Relaxed structures from a DFT study of the etch step (*Si)2(*SiH)SiH + HCl(g) → (*Si)2SiHCl + *SiH2 (HCl breaking the Si-Si dimer bond) on Si(100)-(2×1), with one H on each dimer atom

They can include metastable forms and reference structures, such as a clean host or a free molecule. Learned potentials proposed many of the starting structures, and made any amorphous part.

A slab (ClH25Si56), relaxed in r2SCAN+rVV10 with the first 32 atoms held:
82
Lattice="10.8715 0 0 0 10.8715 0 0 0 25" pbc="T T F"
H 0.806 0.806 6.005
H 6.239 0.804 6
H 1.912 1.912 6.005
H 7.35 1.914 6
H 3.524 3.524 6.005
H 8.957 3.522 6
H 4.63 4.63 6.005
H 10.068 4.632 6
H 0.804 6.239 6
H 6.242 6.242 6.005
H 7.348 7.348 6.005
H 1.914 7.35 6
H 3.522 8.957 6
H 8.959 8.959 6.005
H 4.632 10.068 6
H 10.066 10.066 6.005
Si 0 0 6.928
Si 5.436 0 6.928
Si 2.718 2.718 6.928
Si 8.154 2.718 6.928
Si 0 5.436 6.928
Si 5.436 5.436 6.928
Si 2.718 8.154 6.928
Si 8.154 8.154 6.928
Si 4.077 1.359 8.287
Si 9.513 1.359 8.287
Si 1.359 4.077 8.287
Si 6.795 4.077 8.287
Si 4.077 6.795 8.287
Si 9.513 6.795 8.287
Si 1.359 9.513 8.287
Si 6.795 9.513 8.287
Si 8.13 0.024 9.643
Si 5.459 2.695 9.644
Si 10.847 2.741 9.643
Si 8.176 5.412 9.643
Si 2.695 5.459 9.644
Si 0.024 8.13 9.643
Si 5.412 8.176 9.643
Si 2.742 10.847 9.643
Si 1.358 1.357 10.914
Si 4.079 4.079 10.919
Si 6.794 6.794 10.918
Si 9.513 9.513 10.915
Si 6.795 1.36 11.085
Si 9.512 4.077 11.084
Si 1.361 6.795 11.085
Si 4.076 9.511 11.084
Si 0 0 12.232
Si 2.716 2.717 12.227
Si 5.435 5.438 12.239
Si 8.154 8.155 12.229
Si 8.154 2.718 12.487
Si 10.87 5.436 12.483
Si 2.72 8.153 12.489
Si 5.439 10.868 12.483
Si 9.59 1.281 13.726
Si 3.993 1.427 13.717
Si 1.434 3.997 13.719
Si 6.724 4.16 13.731
Si 4.157 6.721 13.736
Si 9.434 6.872 13.721
Si 6.872 9.432 13.724
Si 1.28 9.589 13.725
Si 2.207 0.507 14.945
Si 0.506 2.212 14.944
Si 4.918 3.226 14.919
Si 3.215 4.931 14.944
Si 10.363 8.659 14.944
Si 8.66 10.363 14.943
Si 7.653 5.948 14.954
Si 5.947 7.65 14.957
H 2.592 0.131 16.338
H 0.13 2.593 16.337
H 5.291 2.823 16.319
H 2.829 5.291 16.339
H 8.057 5.566 16.337
H 5.571 8.048 16.343
H 10.741 8.279 16.337
H 8.28 10.742 16.336
H 5.354 4.225 17.596
Cl 5.462 5.319 18.266

A slab (ClH25Si56), relaxed in r2SCAN+rVV10 with the first 32 atoms held:
82
Lattice="10.8715 0 0 0 10.8715 0 0 0 25" pbc="T T F"
H 0.806 0.806 6.005
H 6.239 0.804 6
H 1.912 1.912 6.005
H 7.35 1.914 6
H 3.524 3.524 6.005
H 8.957 3.522 6
H 4.63 4.63 6.005
H 10.068 4.632 6
H 0.804 6.239 6
H 6.242 6.242 6.005
H 7.348 7.348 6.005
H 1.914 7.35 6
H 3.522 8.957 6
H 8.959 8.959 6.005
H 4.632 10.068 6
H 10.066 10.066 6.005
Si 0 0 6.928
Si 5.436 0 6.928
Si 2.718 2.718 6.928
Si 8.154 2.718 6.928
Si 0 5.436 6.928
Si 5.436 5.436 6.928
Si 2.718 8.154 6.928
Si 8.154 8.154 6.928
Si 4.077 1.359 8.287
Si 9.513 1.359 8.287
Si 1.359 4.077 8.287
Si 6.795 4.077 8.287
Si 4.077 6.795 8.287
Si 9.513 6.795 8.287
Si 1.359 9.513 8.287
Si 6.795 9.513 8.287
Si 8.13 0.024 9.643
Si 5.459 2.695 9.644
Si 10.848 2.741 9.643
Si 8.176 5.412 9.643
Si 2.695 5.459 9.644
Si 0.024 8.13 9.644
Si 5.412 8.176 9.643
Si 2.742 10.847 9.643
Si 1.358 1.357 10.914
Si 4.078 4.078 10.919
Si 6.794 6.795 10.917
Si 9.513 9.513 10.916
Si 6.795 1.36 11.085
Si 9.512 4.077 11.084
Si 1.36 6.795 11.085
Si 4.076 9.511 11.084
Si 0 0 12.232
Si 2.716 2.717 12.228
Si 5.435 5.439 12.238
Si 8.154 8.154 12.23
Si 8.154 2.718 12.487
Si 10.87 5.436 12.483
Si 2.719 8.153 12.489
Si 5.438 10.868 12.484
Si 9.589 1.281 13.725
Si 3.993 1.427 13.718
Si 1.433 3.998 13.72
Si 6.725 4.16 13.729
Si 4.157 6.721 13.735
Si 9.434 6.872 13.722
Si 6.871 9.432 13.725
Si 1.28 9.589 13.726
Si 2.207 0.507 14.946
Si 0.506 2.212 14.944
Si 4.919 3.227 14.919
Si 3.216 4.931 14.942
Si 10.363 8.659 14.944
Si 8.66 10.363 14.944
Si 7.653 5.947 14.954
Si 5.946 7.649 14.958
H 2.591 0.131 16.339
H 0.129 2.593 16.337
H 5.292 2.83 16.319
H 2.835 5.29 16.339
H 8.053 5.564 16.338
H 5.57 8.045 16.344
H 10.74 8.279 16.337
H 8.281 10.742 16.337
H 5.354 4.23 17.594
Cl 5.483 5.257 18.359

A slab (ClH25Si56), relaxed in r2SCAN+rVV10 with the first 32 atoms held:
82
Lattice="10.8715 0 0 0 10.8715 0 0 0 25" pbc="T T F"
H 0.806 0.806 6.005
H 6.239 0.804 6
H 1.912 1.912 6.005
H 7.35 1.914 6
H 3.524 3.524 6.005
H 8.957 3.522 6
H 4.63 4.63 6.005
H 10.068 4.632 6
H 0.804 6.239 6
H 6.242 6.242 6.005
H 7.348 7.348 6.005
H 1.914 7.35 6
H 3.522 8.957 6
H 8.959 8.959 6.005
H 4.632 10.068 6
H 10.066 10.066 6.005
Si 0 0 6.928
Si 5.436 0 6.928
Si 2.718 2.718 6.928
Si 8.154 2.718 6.928
Si 0 5.436 6.928
Si 5.436 5.436 6.928
Si 2.718 8.154 6.928
Si 8.154 8.154 6.928
Si 4.077 1.359 8.287
Si 9.513 1.359 8.287
Si 1.359 4.077 8.287
Si 6.795 4.077 8.287
Si 4.077 6.795 8.287
Si 9.513 6.795 8.287
Si 1.359 9.513 8.287
Si 6.795 9.513 8.287
Si 8.132 0.022 9.642
Si 5.462 2.692 9.645
Si 10.867 2.735 9.643
Si 8.156 5.421 9.643
Si 2.693 5.461 9.644
Si 0.023 8.13 9.643
Si 5.42 8.158 9.642
Si 2.732 10.869 9.644
Si 4.077 4.078 10.917
Si 9.512 9.513 10.917
Si 1.384 1.387 10.964
Si 9.512 4.077 11.035
Si 6.766 6.768 10.962
Si 4.078 9.513 11.037
Si 6.799 1.356 11.085
Si 1.357 6.798 11.085
Si 0.004 0.006 12.233
Si 8.148 8.149 12.232
Si 2.763 2.759 12.302
Si 5.397 5.39 12.302
Si 8.187 2.728 12.45
Si 5.427 10.839 12.449
Si 10.839 5.426 12.451
Si 2.727 8.186 12.451
Si 9.593 1.286 13.719
Si 4.033 1.389 13.729
Si 1.387 4.017 13.736
Si 6.763 4.12 13.73
Si 4.137 6.767 13.735
Si 9.432 6.869 13.719
Si 6.866 9.431 13.72
Si 1.284 9.593 13.72
Si 10.357 8.669 14.93
Si 8.656 10.368 14.93
Si 2.216 0.502 14.951
Si 0.503 2.204 14.962
Si 5.539 2.614 15.05
Si 2.491 5.664 15.002
Si 7.652 5.937 14.951
Si 5.95 7.649 14.964
H 1.448 6.703 15.237
H 6.518 1.638 15.613
H 4.873 3.284 16.193
H 2.581 0.118 16.346
H 8.035 5.57 16.346
H 10.718 8.312 16.333
H 8.289 10.735 16.329
H 0.117 2.572 16.355
H 5.58 8.033 16.356
Cl 3.051 5.108 16.919

A slab (ClH25Si56), relaxed in r2SCAN+rVV10 with the first 32 atoms held:
82
Lattice="10.8715 0 0 0 10.8715 0 0 0 25" pbc="T T F"
H 0.806 0.806 6.006
H 6.239 0.804 6
H 1.912 1.912 6.006
H 7.35 1.914 6
H 3.524 3.524 6.006
H 8.957 3.522 6
H 4.63 4.63 6.006
H 10.068 4.632 6
H 0.804 6.239 6
H 6.242 6.242 6.006
H 7.348 7.348 6.006
H 1.914 7.35 6
H 3.522 8.957 6
H 8.959 8.959 6.006
H 4.632 10.068 6
H 10.066 10.066 6.006
Si 0 0 6.928
Si 5.436 0 6.928
Si 2.718 2.718 6.928
Si 8.154 2.718 6.928
Si 0 5.436 6.928
Si 5.436 5.436 6.928
Si 2.718 8.154 6.928
Si 8.154 8.154 6.928
Si 4.077 1.359 8.287
Si 9.513 1.359 8.287
Si 1.359 4.077 8.287
Si 6.795 4.077 8.287
Si 4.077 6.795 8.287
Si 9.513 6.795 8.287
Si 1.359 9.513 8.287
Si 6.795 9.513 8.287
Si 8.132 0.022 9.643
Si 5.462 2.692 9.646
Si 10.868 2.735 9.644
Si 8.157 5.421 9.644
Si 2.692 5.462 9.645
Si 0.023 8.13 9.644
Si 5.421 8.158 9.644
Si 2.732 10.869 9.645
Si 4.077 4.077 10.919
Si 9.512 9.513 10.919
Si 1.385 1.386 10.967
Si 9.513 4.076 11.037
Si 6.767 6.767 10.965
Si 4.078 9.513 11.038
Si 6.799 1.356 11.087
Si 1.357 6.798 11.087
Si 0.004 0.005 12.237
Si 8.148 8.148 12.236
Si 2.764 2.759 12.305
Si 5.397 5.389 12.305
Si 8.187 2.729 12.453
Si 10.839 5.426 12.454
Si 2.728 8.186 12.454
Si 5.426 10.839 12.453
Si 9.592 1.286 13.723
Si 4.033 1.39 13.735
Si 1.387 4.017 13.739
Si 6.762 4.12 13.736
Si 4.137 6.766 13.738
Si 9.433 6.867 13.724
Si 6.867 9.431 13.724
Si 1.284 9.592 13.725
Si 10.358 8.667 14.934
Si 8.657 10.366 14.935
Si 2.215 0.502 14.956
Si 0.503 2.204 14.966
Si 2.498 5.656 15.008
Si 7.652 5.937 14.956
Si 5.949 7.648 14.967
Si 5.559 2.592 15.053
H 1.458 6.691 15.269
H 6.554 1.601 15.559
H 4.928 3.227 16.235
H 10.719 8.311 16.338
H 8.293 10.73 16.334
H 2.58 0.119 16.351
H 0.118 2.571 16.36
H 8.033 5.57 16.352
H 5.58 8.031 16.36
Cl 3.08 5.076 16.912
